Relaxed crystal structures

AgCdGaSe3 (I-42d), relaxed in HSE06:
{"group": "I-42d", "cell": {"a": 6.064, "c": 34.434}, "sites": [["Cd", "4a", 0, 0, 0], ["Cd", "4b", 0, 0, 0.5], ["Ag", "8c", 0, 0, 0.1664], ["Ga", "8c", 0, 0, 0.336], ["Se", "8d", 0.2757, 0.25, 0.125], ["Se", "16e", 0.7326, 0.228, 0.0451]]}

AgMgGaSe3 (P21), relaxed in HSE06:
{"group": "P2_1", "cell": {"a": 10.799, "b": 6.824, "c": 8.468, "beta": 100.02}, "sites": [["Ga", "2a", 0.0435, -0.0032, 0.1321], ["Ag", "2a", 0.0635, 0.0073, 0.6441], ["Ag", "2a", 0.2779, 0.5031, 0.1976], ["Ga", "2a", 0.2809, 0.5, 0.7052], ["Mg", "2a", 0.3875, 0.001, 0.4727], ["Mg", "2a", 0.3809, -0.0001, 0.9786], ["Se", "2a", 0.0453, 0.3541, 0.1225], ["Se", "2a", 0.0622, 0.3967, 0.6492], ["Se", "2a", 0.2607, 0.8926, 0.2009], ["Se", "2a", 0.2937, 0.8534, 0.7032], ["Se", "2a", 0.3823, 0.3788, 0.4911], ["Se", "2a", 0.39, 0.377, 0.9578]]}
